Relaxed structures from a DFT study of gaseous MoO2Cl2(NMe3); name: dichlorodioxo(trimethylamine)molybdenum

They can include metastable forms and fragments. An ion may have rearranged or come apart. Learned potentials proposed many of the starting structures.

The neutral form of MoO2Cl2(NMe3) (3 C, 2 Cl, 9 H, 1 Mo, 1 N and 2 O atoms, singlet), relaxed in ωB97X-D3(BJ):
18
pbc="F F F"
Mo -1.451 -1.106 0.82
O -0.193 -1.766 1.695
O -1.519 -1.799 -0.697
Cl -2.303 1.013 1.265
Cl -3.273 -2.035 1.84
C -0.256 1.01 -1.251
N 0.25 0.177 -0.141
C 0.927 1.024 0.863
C 1.236 -0.786 -0.686
H -0.96 1.755 -0.863
H -0.772 0.367 -1.976
H 0.584 1.522 -1.75
H 0.222 1.766 1.256
H 1.786 1.541 0.402
H 1.283 0.391 1.686
H 2.072 -0.238 -1.154
H 1.618 -1.416 0.126
H 0.749 -1.422 -1.434

The cation of MoO2Cl2(NMe3) (3 C, 2 Cl, 9 H, 1 Mo, 1 N and 2 O atoms, charge +1, doublet), relaxed in ωB97X-D3(BJ):
18
pbc="F F F"
Mo -2.409 -1.158 1.031
O -0.963 -0.495 1.538
O -2.34 -1.143 -0.63
Cl -4.09 0.121 1.713
Cl -2.562 -3.252 1.748
C -0.038 1.371 -0.946
N 0.931 0.446 -0.407
C 1.824 0.88 0.642
C 1.052 -0.89 -0.94
H -0.416 2.012 -0.137
H -0.854 0.823 -1.433
H 0.472 2.013 -1.689
H 1.357 0.601 1.606
H 1.95 1.969 0.605
H 2.789 0.363 0.551
H 1.797 -0.869 -1.758
H 1.414 -1.567 -0.154
H 0.086 -1.223 -1.34

The anion of MoO2Cl2(NMe3) (3 C, 2 Cl, 9 H, 1 Mo, 1 N and 2 O atoms, charge -1, doublet), relaxed in ωB97X-D3(BJ):
18
pbc="F F F"
Mo -1.448 -1.083 0.822
O -0.18 -1.641 1.83
O -1.637 -1.678 -0.773
Cl -2.437 1.044 1.342
Cl -3.249 -2.263 1.853
C -0.227 1.01 -1.266
N 0.303 0.19 -0.173
C 0.951 1.029 0.84
C 1.255 -0.797 -0.696
H -0.95 1.729 -0.859
H -0.747 0.354 -1.977
H 0.59 1.552 -1.784
H 0.22 1.747 1.235
H 1.815 1.573 0.408
H 1.29 0.386 1.664
H 2.116 -0.294 -1.18
H 1.603 -1.424 0.136
H 0.735 -1.436 -1.421

The neutral form of MoOCl2(NMe3) (3 C, 2 Cl, 9 H, 1 Mo, 1 N and 1 O atoms, triplet), relaxed in ωB97X-D3(BJ):
17
pbc="F F F"
Mo -0.82 1.858 0.228
O 0.048 3.181 -0.27
Cl -1.016 1.587 2.528
Cl -2.659 1.3 -1.079
C -0.782 -1.231 0.458
N 0.099 -0.148 -0.033
C 0.368 -0.331 -1.478
C 1.376 -0.156 0.716
H -1.729 -1.203 -0.097
H -0.292 -2.209 0.311
H -0.985 -1.073 1.525
H -0.582 -0.323 -2.027
H 0.892 -1.286 -1.65
H 0.997 0.495 -1.839
H 2.01 0.671 0.366
H 1.906 -1.111 0.556
H 1.169 -0.021 1.785

The cation of MoOCl2(NMe3) (3 C, 2 Cl, 9 H, 1 Mo, 1 N and 1 O atoms, charge +1, doublet), relaxed in ωB97X-D3(BJ):
17
pbc="F F F"
Mo -0.908 1.712 0.279
O 0.246 2.692 -0.329
Cl -1.15 1.689 2.493
Cl -2.734 1.415 -0.962
C -0.776 -1.215 0.461
N 0.099 -0.107 -0.037
C 0.366 -0.288 -1.497
C 1.391 -0.103 0.715
H -1.724 -1.215 -0.093
H -0.259 -2.172 0.299
H -0.966 -1.082 1.534
H -0.584 -0.3 -2.045
H 0.89 -1.244 -1.646
H 0.995 0.536 -1.856
H 2.02 0.719 0.352
H 1.903 -1.062 0.545
H 1.192 0.022 1.787

The anion of MoOCl2(NMe3) (3 C, 2 Cl, 9 H, 1 Mo, 1 N and 1 O atoms, charge -1, doublet), relaxed in ωB97X-D3(BJ):
17
pbc="F F F"
Mo -0.858 1.937 0.24
O 0.079 3.229 -0.298
Cl -0.922 1.477 2.643
Cl -2.694 1.166 -1.182
C -0.778 -1.212 0.455
N 0.105 -0.145 -0.037
C 0.364 -0.332 -1.471
C 1.369 -0.156 0.71
H -1.726 -1.172 -0.099
H -0.304 -2.205 0.319
H -0.982 -1.04 1.521
H -0.589 -0.287 -2.012
H 0.867 -1.303 -1.662
H 1.006 0.486 -1.828
H 2.008 0.661 0.346
H 1.901 -1.122 0.581
H 1.154 0.018 1.773

The neutral form of MoO2Cl(NMe3) (3 C, 1 Cl, 9 H, 1 Mo, 1 N and 2 O atoms, doublet), relaxed in ωB97X-D3(BJ):
17
pbc="F F F"
Mo -0.295 1.324 1.481
O -1.565 0.639 2.368
O -0.546 2.783 0.658
Cl 1.856 0.973 2.326
C -1.259 -0.113 -0.929
N -0.008 -0.099 -0.13
C 0.247 -1.447 0.433
C 1.129 0.322 -0.984
H -1.444 0.893 -1.326
H -1.165 -0.831 -1.762
H -2.096 -0.404 -0.282
H -0.594 -1.731 1.08
H 0.35 -2.178 -0.387
H 1.167 -1.419 1.029
H 0.938 1.334 -1.366
H 1.24 -0.379 -1.827
H 2.046 0.332 -0.382

The cation of MoO2Cl(NMe3) (3 C, 1 Cl, 9 H, 1 Mo, 1 N and 2 O atoms, charge +1, singlet), relaxed in ωB97X-D3(BJ):
17
pbc="F F F"
Mo -0.54 1.271 1.313
O 0.826 1.618 2.171
O -1.569 0.458 2.315
Cl -1.461 3.054 0.361
C -1.146 -0.555 -0.888
N 0.067 -0.154 -0.112
C 0.672 -1.341 0.57
C 1.07 0.508 -1.003
H -1.591 0.33 -1.364
H -0.854 -1.273 -1.669
H -1.874 -1.026 -0.212
H -0.073 -1.799 1.233
H 0.986 -2.067 -0.195
H 1.544 -1.02 1.155
H 0.62 1.395 -1.472
H 1.374 -0.199 -1.79
H 1.949 0.798 -0.412

The anion of MoO2Cl(NMe3) (3 C, 1 Cl, 9 H, 1 Mo, 1 N and 2 O atoms, charge -1, singlet), relaxed in ωB97X-D3(BJ):
17
pbc="F F F"
Mo -0.358 1.385 1.501
O -1.618 0.62 2.418
O -0.461 2.887 0.638
Cl 1.941 0.805 2.233
C -1.253 -0.141 -0.937
N -0.019 -0.102 -0.137
C 0.25 -1.433 0.434
C 1.11 0.333 -0.977
H -1.453 0.865 -1.328
H -1.16 -0.862 -1.776
H -2.087 -0.43 -0.284
H -0.591 -1.712 1.084
H 0.369 -2.184 -0.373
H 1.161 -1.377 1.042
H 0.898 1.341 -1.359
H 1.257 -0.368 -1.823
H 2.014 0.375 -0.356
